Relaxed structures: amorphous SiO2/HfO2 with an oxide layer of 50% B and 50% W

Each slab has the added oxide between SiO2 below and HfO2 above. Learned potentials melted, quenched and relaxed it. DFT then relaxed only its middle, for up to 12 steps.

A slab (B4Hf24O114Si24W4), relaxed in r2SCAN:
170
Lattice="10.5 0 0 0 10.5 0 0 0 30" pbc="T T F"
O 4.544 0.043 5.541
O 7.251 0.693 5.457
O 0.292 7.362 5.488
O 1.915 9.595 5.613
O 9.718 9.804 5.573
O 3.735 7.748 5.683
O 5.562 2.706 5.931
O 0.119 4.393 5.906
Si 5.759 1.071 6.095
Si 0.486 8.895 6.058
Si 3.477 9.357 6.063
Si 8.717 0.44 6.189
O 9.642 1.796 6.188
O 4.323 5.068 6.188
Si 0.344 5.976 6.385
Si 3.5 6.407 6.645
Si 5.507 4.121 6.803
Si 10.071 3.192 6.9
O 6.832 5.11 6.935
O 1.92 6.02 6.862
O 9.479 6.137 7.314
O 5.866 0.78 7.691
O 8.721 3.647 7.665
O 0.529 8.757 7.692
O 3.595 9.379 7.692
O 8.28 10.356 7.661
Si 8.234 5.179 7.802
O 0.654 3.058 8.116
O 4.152 6.838 8.072
O 6.113 8.684 8.077
O 5.189 3.599 8.311
Si 6.819 10.139 8.344
Si 4.563 8.34 8.496
O 0.574 0.648 8.688
Si 0.458 9.596 9.064
O 7.888 5.649 9.305
Si 0.766 2.039 9.353
Si 5.082 3.99 9.911
O 9.599 9.346 9.896
O 6.907 10.326 9.915
O 2.218 2.026 10.019
O 4.445 8.56 10.064
O 1.645 9.328 10.144
O 3.534 4.108 10.322
O 10.171 2.199 10.539
O 5.521 5.454 10.451
Si 8.46 5.803 10.815
O 5.861 2.931 10.921
O 9.475 7.025 10.933
Si 2.62 3.109 11.145
O 9.308 4.5 11.104
Si 9.466 8.573 11.313
Si 7.012 10.198 11.499
Si 10.268 3.369 11.649
O 1.302 3.876 11.688
Si 4.506 8.653 11.657
Si 1.638 9.48 11.771
O 7.458 1.142 12.031
Si 5.76 5.9 11.998
O 7.37 6.031 11.989
O 8.074 9.075 11.968
O 5.53 9.853 12.097
O 3.022 8.806 12.226
Si 6.538 2.439 12.321
O 5.118 7.329 12.291
O 0.245 8.818 12.272
O 1.622 0.464 12.408
O 3.361 2.368 12.355
O 7.517 3.526 12.989
O 9.815 2.955 13.146
O 5.106 4.921 13.143
Si 2.603 1.339 13.363
O 5.616 1.966 13.583
B 8.648 3.369 13.735
O 3.686 0.385 14.097
B 4.608 5.158 14.424
O 1.795 2.162 14.452
O 2.728 8.18 14.794
O 4.887 6.444 14.949
W 5.353 0.733 14.952
O 7.13 0.365 15.137
O 8.688 3.638 15.059
O 3.932 4.312 15.21
O 1.103 4.876 15.654
O 5.043 9.446 15.668
W 4.077 7.881 15.759
Hf 0.912 2.886 16.003
O 10.2 1.317 16.199
O 4.907 1.765 16.268
O 6.207 4.195 16.349
B 0.286 5.338 16.633
Hf 8.562 0.502 16.687
O 8.056 6.018 16.666
W 7.956 4.234 16.751
O 8.424 8.877 16.977
O 7.622 2.183 17.111
Hf 4.387 3.721 17.135
O 0.203 6.592 17.135
O 10.008 4.239 17.172
O 3.3 7.53 17.315
O 2.434 2.66 17.384
O 6.012 7.456 17.421
W 7.641 7.623 17.982
O 4.616 5.227 18.457
B 2.278 1.942 18.634
O 7.724 4.116 18.572
O 5.641 0.314 18.694
O 8.581 0.565 18.73
O 1.865 0.661 18.65
O 5.2 2.913 18.844
O 1.745 5.478 18.974
Hf 6.888 1.82 19.096
O 8.731 6.443 19.073
Hf 0.274 6.937 19.093
Hf 3.495 6.744 19.231
O 7.356 8.62 19.506
O 10.208 8.83 19.529
O 2.517 2.692 19.745
O 1.987 8.032 19.73
O 4.762 7.978 19.977
O 10.177 3.385 20.139
Hf 1.614 9.956 20.248
Hf 5.257 9.804 20.313
Hf 1.432 4.185 20.45
Hf 5.397 4.389 20.357
Hf 8.622 4.621 20.362
Hf 8.807 9.946 20.357
O 7.035 3.122 20.697
O 3.463 0.113 20.838
O 6.818 5.686 20.842
O 6.985 0.426 20.879
O 10.483 0.456 20.928
O 3.554 5.418 20.875
O 10.437 5.825 20.866
O 1.701 4.467 22.516
O 5.201 4.465 22.514
O 8.698 4.467 22.517
O 1.702 9.718 22.513
O 5.199 9.714 22.515
O 8.698 9.717 22.512
O 1.701 1.744 22.709
O 5.2 1.741 22.709
O 8.699 1.743 22.708
O 1.699 6.992 22.707
O 5.2 6.989 22.709
O 8.699 6.992 22.708
Hf 3.449 0.627 23
Hf 6.949 0.627 22.999
Hf 10.45 0.629 22.996
Hf 3.448 5.876 22.997
Hf 6.949 5.876 23
Hf 10.449 5.878 23
Hf 1.701 3.212 24.1
Hf 5.201 3.211 24.098
Hf 8.7 3.212 24.099
Hf 1.701 8.463 24.096
Hf 5.2 8.46 24.098
Hf 8.7 8.463 24.096
O 3.45 2.062 24.527
O 6.95 2.062 24.525
O 10.45 2.064 24.524
O 3.451 4.503 24.471
O 6.947 4.503 24.472
O 10.45 4.506 24.473
O 3.449 7.312 24.522
O 6.95 7.312 24.525
O 10.45 7.315 24.524
O 3.449 9.753 24.472
O 6.95 9.753 24.471
O 10.449 9.755 24.465

A slab (B4Hf24O114Si24W4), relaxed in r2SCAN:
170
Lattice="10.5 0 0 0 10.5 0 0 0 30" pbc="T T F"
O 6.674 5.241 5.347
O 9.338 4.465 5.488
O 5.724 2.921 5.591
O 8.583 6.984 5.577
O 5.652 0.36 5.721
O 3.814 4.537 5.802
O 0.122 8.522 5.819
O 7.84 9.416 5.815
O 0.932 2.723 5.864
Si 5.435 4.437 6.046
Si 8.158 5.497 5.977
O 5.369 8.294 5.967
O 1.144 0.239 6.062
O 3.397 1.702 6.154
O 3.029 6.829 6.183
Si 9.041 8.372 6.233
Si 5.002 1.686 6.337
Si 0.051 3.935 6.441
Si 6.322 9.556 6.381
Si 1.845 1.586 6.564
O 1.177 5.092 6.664
O 2.973 9.179 6.708
Si 1.333 9.261 6.665
Si 2.759 5.348 6.765
Si 4.019 7.942 6.799
O 5.596 4.886 7.608
O 8.157 5.403 7.604
O 9.838 3.473 7.836
O 5.412 1.902 7.882
O 8.956 8.503 7.855
O 6.14 9.698 7.999
O 1.737 1.59 8.184
O 4.577 7.365 8.236
O 0.969 8.95 8.222
O 3.217 5.222 8.348
Si 8.679 4.283 8.655
Si 4.744 5.787 8.661
O 9.903 0.354 8.917
Si 9.995 9.21 8.867
O 7.448 3.324 9.113
Si 6.245 2.263 9.219
Si 0.802 1.095 9.425
Si 6.12 9.972 9.579
O 6.903 0.889 9.792
O 9.445 4.892 9.946
O 5.128 2.882 10.199
O 5.073 5.753 10.2
O 9.707 8.567 10.285
O 4.679 10.247 10.312
O 0.629 2.353 10.447
O 6.762 8.729 10.402
O 1.53 10.455 10.365
O 7.402 5.62 11.185
Si 8.962 5.356 11.418
O 2.896 3.192 11.62
Si 5.857 5.664 11.605
Si 4.502 2.997 11.676
Si 1.427 2.568 11.863
O 9.844 6.605 11.95
Si 9.708 8.221 11.852
Si 4.55 10.456 11.935
Si 6.681 8.468 12.018
Si 1.601 10.176 11.971
O 5.234 4.328 12.335
O 4.701 1.528 12.375
O 5.838 7.102 12.38
O 3.13 9.781 12.363
O 8.238 8.543 12.516
O 0.468 9.088 12.451
O 1.385 1.139 12.648
O 8.895 4.213 12.566
O 5.786 9.673 12.655
O 0.628 3.585 12.815
B 9.822 3.444 13.171
O 9.393 2.501 14.082
O 1.127 6.82 14.75
O 7.002 1.553 15.464
W 8.363 2.69 15.638
O 7.668 4.228 15.723
O 10.389 3.852 16.177
O 5.206 5.038 16.309
W 0.628 7.335 16.292
O 9.318 7.362 16.268
O 1.159 9.033 16.602
O 2.723 3.923 16.694
O 7.822 9.867 16.701
O 4.867 2.276 16.764
Hf 5.76 0.275 16.866
O 5.699 8.573 17.126
O 1.361 1.543 17.227
O 3.48 7.396 17.168
O 8.939 2.142 17.311
W 1.137 3.314 17.286
W 4.576 3.917 17.399
O 3.871 10.423 17.466
O 1.194 6.19 17.601
Hf 7.812 7.916 17.552
B 4.619 7.903 17.689
O 6.965 6.307 18.099
Hf 2.029 10.219 18.073
Hf 8.702 0.349 18.199
O 6.616 1.039 18.412
O 5.804 3.742 18.847
O 10.465 10.296 18.836
O 3.657 4.811 18.949
O 1.007 3.741 19.009
Hf 2.685 6.604 18.98
O 9.241 7.235 19.134
O 4.624 7.651 19.084
O 7.766 9.236 19.167
O 2.061 8.516 19.393
O 8.498 3.942 19.621
Hf 7.206 2.492 19.76
Hf 7.885 5.747 19.771
O 2.112 0.299 20.069
O 8.686 1.163 20.144
O 1.131 6.044 20.488
B 7.719 9.232 20.545
B 2.244 9.416 20.609
Hf 4.81 4.323 20.807
O 6.162 5.964 20.826
Hf 0.058 0.502 20.855
Hf 10.318 7.528 20.871
Hf 5.028 7.752 21.037
Hf 1.351 4.014 21.102
O 6.535 9.035 21.124
O 0.391 2.394 21.248
O 3.147 3.179 21.198
O 6.149 2.876 21.28
O 3.636 6.082 21.301
O 3.46 9.135 21.31
O 8.908 9.327 21.271
O 1.008 9.216 21.39
O 8.927 6.21 21.465
O 4.805 0.742 23.041
O 10.056 0.75 23.045
O 4.799 4.245 23.036
O 10.05 4.259 23.042
O 4.806 7.74 23.044
O 10.058 7.764 23.052
O 2.275 0.748 23.237
O 7.525 0.749 23.241
O 2.27 4.248 23.229
O 7.522 4.254 23.235
O 2.276 7.751 23.24
O 7.528 7.753 23.247
Hf 3.386 2.499 23.517
Hf 8.635 2.503 23.522
Hf 3.39 5.997 23.519
Hf 8.64 6.003 23.532
Hf 3.391 9.498 23.524
Hf 8.644 9.503 23.536
Hf 6.051 0.746 24.628
Hf 0.802 0.752 24.63
Hf 6.048 4.247 24.624
Hf 0.802 4.252 24.625
Hf 6.053 7.746 24.632
Hf 0.808 7.753 24.635
O 1.946 2.502 25.047
O 4.751 2.498 24.994
O 7.193 2.499 25.047
O 10.002 2.51 24.996
O 1.952 5.997 25.046
O 4.755 5.991 24.997
O 10.009 6.007 25.005
O 4.756 9.495 25.002
O 10.008 9.511 25.016
O 7.198 5.996 25.056
O 1.951 9.503 25.052
O 7.197 9.499 25.058

A slab (B4Hf24O114Si24W4), relaxed in r2SCAN:
170
Lattice="10.5 0 0 0 10.5 0 0 0 30" pbc="T T F"
O 9.456 5.36 5.402
O 6.75 5.894 5.424
O 4.896 7.964 5.398
O 4.37 0.25 5.699
O 0.571 7.324 5.699
O 1.628 4.806 5.785
O 2.514 9.02 5.8
O 4.18 5.397 5.856
Si 5.356 6.507 6.017
O 3.513 2.834 6.144
Si 0.357 5.767 6.138
Si 4.083 9.208 6.123
O 6.089 2.103 6.165
Si 8.049 5.33 6.229
O 0.042 10.028 6.153
Si 1.043 8.726 6.359
Si 4.574 1.642 6.517
Si 3.06 4.377 6.457
O 7.927 3.803 6.737
O 8.487 1.21 6.934
Si 7.349 2.369 7.146
Si 9.803 0.37 7.357
O 8.207 6.273 7.549
O 5.62 6.753 7.6
O 4.476 9.098 7.703
O 0.142 5.611 7.758
O 1.114 8.47 7.951
O 4.504 1.344 8.121
O 0.369 1.413 8.061
O 2.906 4.525 8.081
Si 4.758 7.742 8.537
O 9.441 9.755 8.485
O 6.78 2.412 8.682
Si 9.351 6.058 8.664
O 3.315 7.041 8.704
Si 0.017 8.71 9.109
Si 2.838 5.592 9.297
Si 5.532 1.612 9.369
O 9.614 7.432 9.439
Si 0.331 1.663 9.695
O 9.217 4.982 9.841
O 5.75 8.072 9.792
O 5.791 0.127 9.889
O 1.376 5.664 10
O 0.497 3.208 10.051
O 9.424 1.058 10.291
O 0.803 9.088 10.441
O 1.625 1.05 10.473
Si 0.167 4.689 10.533
O 3.844 5.159 10.486
Si 6.333 9.343 10.647
O 5.192 2.397 10.751
O 7.925 9.659 10.779
B 8.837 0.132 11.135
O 3.188 8.264 11.48
Si 1.635 8.677 11.758
Si 1.918 1.05 12.071
O 0.075 4.955 12.108
Si 3.953 5.326 12.099
O 5.647 9.123 12.12
Si 4.749 2.45 12.323
O 9.201 0.16 12.445
O 3.337 1.671 12.391
O 4.94 6.572 12.436
O 0.84 7.518 12.506
Si 4.452 8.103 12.508
O 1.759 10.034 12.636
O 4.61 4.004 12.696
O 2.531 5.569 12.807
O 0.761 1.853 12.893
Si 0.972 5.97 13.016
Si 9.955 1.132 13.489
O 5.656 1.874 13.549
O 3.911 8.356 14.038
O 8.941 2.2 14.186
O 0.447 5.955 14.5
O 10.042 0.239 14.876
O 7.034 0.307 15.118
O 3.846 0.869 15.203
W 5.544 1.776 15.502
W 8.537 1.078 15.705
O 2.31 4.417 15.801
W 3.253 8.532 15.77
O 2.108 9.971 15.909
O 7.295 2.642 15.955
O 4.765 3.276 15.978
B 2.833 0.67 16.097
O 7.075 7.242 16.091
Hf 0.806 5.541 16.382
O 2.302 7.21 16.447
O 9.676 4.469 16.567
B 6.299 6.23 16.753
O 9.927 7.302 16.799
O 4.503 9.001 16.808
O 4.975 6.448 16.86
O 8.579 9.794 16.867
O 5.58 1 17.145
O 2.558 1.46 17.147
W 8.381 8.038 17.113
O 9.136 1.708 17.327
Hf 3.075 3.545 17.339
O 6.951 5.224 17.34
Hf 8.245 3.776 17.603
O 1.315 4.246 18.146
B 4.355 6.193 18.123
O 4.03 4.922 18.412
O 7.895 7.742 18.774
O 4.133 7.237 18.931
O 4 2.39 19.043
O 7.326 2.437 18.99
O 0.552 1.316 19.129
Hf 5.724 1.032 19.209
O 0.553 6.642 19.266
Hf 2.414 0.817 19.401
Hf 9.177 0.895 19.405
O 9.017 4.269 19.56
O 4.332 10.184 19.596
O 7.25 10.284 19.599
Hf 0.577 4.811 19.874
O 1.99 9.404 19.861
O 9.618 9.568 20.124
Hf 3.923 8.377 20.475
O 5.794 4.454 20.631
Hf 0.569 8.129 20.573
O 2.283 4.384 20.699
Hf 7.73 8.629 20.734
Hf 4.009 3.509 20.813
Hf 7.448 3.456 20.807
O 9.005 1.906 21.048
O 5.865 7.913 21.005
O 2.61 1.739 21.077
O 5.831 1.933 21.054
O 2.348 7.266 21.143
O 9.212 7.257 21.119
O 0.555 0.121 22.656
O 4.065 0.121 22.657
O 7.556 0.12 22.66
O 0.555 5.372 22.656
O 4.062 5.372 22.658
O 7.556 5.369 22.66
O 0.554 2.645 22.849
O 0.557 7.896 22.848
O 4.057 2.647 22.85
O 7.554 2.645 22.856
O 4.059 7.896 22.852
O 7.557 7.895 22.854
Hf 2.307 1.532 23.14
Hf 5.806 1.529 23.145
Hf 9.305 1.53 23.142
Hf 2.308 6.782 23.14
Hf 5.808 6.78 23.144
Hf 9.306 6.781 23.142
Hf 0.556 4.116 24.238
Hf 4.057 4.116 24.24
Hf 7.556 4.115 24.243
Hf 0.558 9.366 24.238
Hf 4.06 9.366 24.241
Hf 7.559 9.365 24.243
O 2.308 0.159 24.608
O 5.807 0.156 24.619
O 9.307 0.158 24.615
O 2.306 5.408 24.61
O 5.806 5.406 24.617
O 9.305 5.408 24.614
O 2.305 2.968 24.664
O 5.804 2.966 24.67
O 9.307 2.968 24.667
O 2.308 8.218 24.665
O 5.808 8.215 24.669
O 9.31 8.218 24.666

A slab (B4Hf24O114Si24W4), relaxed in r2SCAN:
170
Lattice="10.5 0 0 0 10.5 0 0 0 30" pbc="T T F"
O 3.771 7.743 5.463
O 9.585 5.311 5.567
O 9.933 0.17 5.741
O 9.465 2.635 5.69
O 1.26 6.575 5.74
O 5.697 9.625 5.744
O 1.648 9.165 5.841
O 7.476 1.032 6.104
O 9.752 8.157 6.12
O 6.062 6.858 6.234
Si 2.315 7.725 6.16
Si 10.224 6.617 6.305
Si 5.131 8.196 6.25
O 4.958 1.707 6.441
Si 9.016 1.282 6.458
Si 9.757 3.975 6.495
Si 0.182 9.459 6.457
Si 6.038 0.501 6.567
O 5.662 4.224 6.809
O 0.708 3.971 7.212
Si 4.71 3.021 7.379
O 3.136 3.356 7.407
Si 5.891 5.716 7.409
O 8.655 4.036 7.684
O 2.402 7.455 7.77
O 4.741 8.423 7.821
O 9.818 6.382 7.876
O 0.458 9.829 8.033
O 6.136 0.165 8.126
O 9.345 1.273 8.078
Si 1.774 3.389 8.277
O 4.539 5.926 8.3
O 7.151 5.95 8.397
Si 8.667 5.42 8.517
Si 3.788 7.325 8.576
O 1.317 1.88 8.708
Si 0.189 0.711 8.867
O 5.104 2.772 8.923
Si 6.332 10.437 9.74
O 2.008 3.973 9.784
O 8.963 5.487 10.083
O 3.471 7.63 10.103
O 7.854 10.22 10.218
O 10.298 0.298 10.342
O 5.609 9.081 10.266
Si 5.412 2.707 10.531
O 9.454 8.151 10.473
O 5.717 1.124 10.658
Si 9.216 9.71 10.897
Si 4.192 8.798 10.951
O 3.381 10.18 11.043
Si 9.149 6.707 11.14
Si 2.421 3.3 11.241
O 6.738 3.415 11.235
O 4.068 3.287 11.283
O 2.012 1.77 11.633
O 10.392 6.178 12.024
O 7.788 6.851 12.021
O 9.39 3.63 12.127
O 1.12 9.755 12.142
Si 2.375 0.283 12.153
O 1.559 4.184 12.312
O 4.296 8.137 12.405
Si 7.795 3.429 12.513
O 9.338 9.755 12.541
Si 0.045 4.689 12.671
B 0.101 9.758 13.07
O 7.605 2.099 13.43
O 5.545 6.192 13.378
Si 7.177 6.269 13.406
O 7.532 4.699 13.499
O 2.847 0.153 13.715
W 3.974 7.074 13.894
O 2.377 8.035 14.125
O 10.238 5.022 14.237
O 0.444 9.759 14.401
O 7.453 10.073 14.412
O 3.14 5.545 14.538
O 7.679 7.283 14.592
Si 2.073 9.559 14.684
O 5.242 1.69 14.843
W 6.885 1.363 15.056
O 4.812 8.001 15.114
O 10.336 2.93 15.183
B 9.733 4.197 15.21
W 7.574 8.792 15.777
B 2.681 5.307 15.891
O 8.809 4.579 16.112
O 7.502 2.554 16.2
O 2.617 9.517 16.203
O 2.413 1.612 16.413
O 2.053 4.253 16.354
O 6.626 10.432 16.575
W 0.769 2.327 16.672
O 9.032 8.985 16.672
O 10.235 0.852 16.765
O 3.046 6.356 16.759
B 7.691 3.963 16.887
O 6.506 4.681 16.925
O 6.522 7.907 16.962
Hf 4.539 7.779 17.191
Hf 2.838 0.18 17.911
O 0.117 3.498 17.857
O 8.101 3.724 18.321
O 4.37 9.365 18.27
O 4.525 1.301 18.484
O 0.87 6.428 18.516
O 1.222 1.377 18.58
O 4.797 6.493 18.598
Hf 6.211 0.021 18.675
O 8.132 0.858 18.669
O 8.18 6.241 18.666
Hf 10.027 10.484 18.727
Hf 2.87 5.532 18.814
Hf 6.289 5.084 18.934
O 1.488 9.415 18.934
Hf 9.831 5.1 18.961
O 4.306 4.104 19.088
O 6.783 8.95 19.574
O 1.735 4.214 19.745
O 9.629 8.812 19.721
Hf 8.081 2.406 20.055
Hf 0.947 7.732 20.065
Hf 4.619 2.444 20.157
Hf 7.978 7.567 20.19
Hf 1.02 2.531 20.26
O 6.43 3.55 20.267
O 9.679 3.647 20.371
O 2.66 6.675 20.432
O 6.26 1.098 20.495
O 9.903 1.08 20.495
O 2.821 1.509 20.637
O 6.523 6.25 20.644
O 9.88 6.403 20.639
O 1.068 2.365 22.268
O 4.574 2.365 22.262
O 8.072 2.366 22.265
O 1.073 7.616 22.278
O 4.575 7.617 22.278
O 8.076 7.619 22.279
O 1.074 5.09 22.466
O 4.574 5.091 22.461
O 8.073 5.093 22.466
O 1.072 10.338 22.465
O 4.573 10.337 22.465
O 8.073 10.338 22.472
Hf 2.823 0.955 22.748
Hf 6.322 0.953 22.75
Hf 9.822 0.956 22.754
Hf 2.824 6.207 22.759
Hf 6.323 6.208 22.758
Hf 9.824 6.209 22.76
Hf 4.573 3.617 23.846
Hf 1.072 3.619 23.852
Hf 8.071 3.617 23.85
Hf 1.073 8.872 23.861
Hf 4.572 8.872 23.861
Hf 8.073 8.87 23.865
O 2.824 2.326 24.217
O 6.322 2.324 24.219
O 9.819 2.325 24.225
O 2.823 7.578 24.232
O 6.324 7.576 24.234
O 9.826 7.578 24.235
O 2.824 4.766 24.28
O 6.32 4.765 24.279
O 9.822 4.766 24.28
O 2.823 10.022 24.282
O 6.319 10.019 24.286
O 9.824 10.021 24.286

A slab (B4Hf24O114Si24W4), relaxed in r2SCAN:
170
Lattice="10.5 0 0 0 10.5 0 0 0 30" pbc="T T F"
O 0.125 0.099 5.356
O 0.422 7.996 5.413
O 2.744 9.601 5.562
O 8.546 9.056 5.659
O 8.246 1.367 5.78
Si 1.164 9.407 5.821
O 8.871 6.288 5.923
O 7.656 3.997 5.964
Si 9.131 0.048 6.062
Si 9.46 7.758 6.143
O 4.395 0.877 6.512
O 6.388 6.367 6.5
O 4.925 8.612 6.577
Si 7.702 5.45 6.699
Si 3.871 9.848 6.747
Si 7.792 2.586 6.77
O 3.899 6.18 7.22
O 3.931 3.467 7.324
Si 5.206 7.167 7.26
O 6.352 2.299 7.423
O 1.158 9.436 7.433
Si 4.771 2.083 7.556
O 9.299 10.493 7.692
O 9.624 7.905 7.779
O 8.867 2.793 7.981
Si 3.706 4.853 8.155
Si 10.282 9.322 8.239
O 7.91 5.144 8.304
O 3.472 9.816 8.335
O 5.641 7.363 8.825
O 2.251 5.004 8.854
O 4.45 1.598 9.069
Si 8.786 3.986 9.092
O 4.897 4.859 9.252
O 10.202 4.569 9.572
Si 3.898 0.194 9.674
O 10.44 9.538 9.815
Si 1.248 4.633 10.017
Si 5.356 6.216 10.018
O 7.847 3.574 10.336
O 1.73 3.152 10.411
O 4.968 9.728 10.435
O 8.376 0.586 10.67
O 2.825 0.733 10.804
O 6.548 5.754 11.027
O 4.093 6.619 10.965
Si 9.856 10.493 10.985
O 1.49 5.851 11.07
O 0.355 1.167 11.367
Si 1.793 1.875 11.387
Si 7.265 4.408 11.601
O 7.214 8.524 11.629
B 7.655 1.019 11.759
Si 5.882 9.498 11.756
Si 2.817 6.274 11.921
O 6.449 0.469 12.115
O 9.498 7.017 12.282
O 9.626 9.564 12.279
Si 8.598 8.355 12.493
O 8.125 1.972 12.593
O 6.359 3.522 12.641
O 8.526 4.717 12.553
O 1.999 2.56 12.848
O 2.613 7.646 12.776
O 3.03 5.004 12.918
O 4.971 8.897 12.941
Si 9.596 5.679 13.216
B 7.144 2.606 13.349
O 0.461 4.851 13.427
Si 1.897 4.022 13.604
Si 3.714 8.32 13.772
O 8.199 8.429 14.077
O 7.057 2.316 14.65
O 3.042 9.61 14.568
O 9.019 6.237 14.673
O 4.103 7.184 14.842
B 8.55 7.499 14.966
O 2.152 3.764 15.155
B 4.894 6.283 15.56
O 6.238 6.5 15.633
O 9.993 2.49 15.76
O 4.956 2.678 16.106
Si 6.55 2.601 16.158
O 5.052 9.498 16.19
O 4.255 5.319 16.281
O 8.462 7.735 16.335
O 9.461 10.2 16.309
W 3.35 10.125 16.356
O 2.883 1.295 16.496
Hf 3.387 3.612 16.705
O 7.214 3.98 16.677
O 1.512 6.152 16.794
O 1.984 9.009 16.894
O 9.656 5.04 16.962
Hf 7.664 5.835 16.993
O 6.953 1.463 17.234
W 10.159 3.369 17.203
W 8.976 9.216 17.584
O 1.386 3.329 17.901
W 1.708 7.418 17.906
Hf 5.395 8.398 17.938
O 10.424 8.182 18.136
O 7.155 9.359 18.099
O 6.223 6.57 18.192
O 3.561 7.289 18.276
O 3.966 9.929 18.304
O 9.109 2.654 18.511
O 3.712 3.525 18.851
O 8.564 6.504 18.891
O 9.186 10.451 18.997
Hf 7.198 1.254 19.171
O 1.532 6.742 19.602
O 1.689 0.076 19.689
O 6.868 3.186 19.733
O 5.378 1.126 19.985
Hf 1.774 3.436 20.008
O 5.365 8.088 20
O 0.119 4.704 20.178
Hf 6.905 6.673 20.161
Hf 3.553 10.46 20.238
Hf 4.924 3.312 20.423
Hf 3.691 6.789 20.394
Hf 9.061 3.406 20.488
O 5.316 5.376 20.525
Hf 9.913 6.886 20.48
Hf 10.427 0.071 20.605
O 0.332 2.164 20.579
O 8.365 1.464 20.942
O 3.089 1.941 20.908
O 8.122 8.097 20.919
O 0.176 8.629 20.851
O 2.847 4.925 20.958
O 8.192 5.21 21.031
O 3.043 8.601 20.986
O 4.221 3.345 22.578
O 9.472 3.342 22.586
O 4.22 6.838 22.575
O 9.473 6.836 22.585
O 4.221 10.338 22.573
O 9.473 10.339 22.585
O 1.691 3.342 22.766
O 6.947 3.34 22.776
O 1.691 6.835 22.772
O 6.945 6.84 22.778
O 1.694 10.338 22.771
O 6.946 10.339 22.775
Hf 2.81 1.591 23.053
Hf 8.063 1.589 23.066
Hf 2.811 5.089 23.058
Hf 8.063 5.091 23.069
Hf 2.809 8.587 23.055
Hf 8.061 8.59 23.067
Hf 0.229 3.338 24.167
Hf 5.475 3.339 24.163
Hf 0.226 6.837 24.17
Hf 5.471 6.839 24.164
Hf 0.228 10.338 24.166
Hf 5.471 10.338 24.16
O 4.178 1.59 24.527
O 9.433 1.589 24.54
O 4.177 5.098 24.537
O 9.43 5.095 24.546
O 4.178 8.591 24.528
O 9.434 8.591 24.539
O 1.376 1.591 24.582
O 6.62 1.589 24.587
O 1.375 5.084 24.59
O 6.619 5.088 24.591
O 1.376 8.586 24.588
O 6.62 8.59 24.591
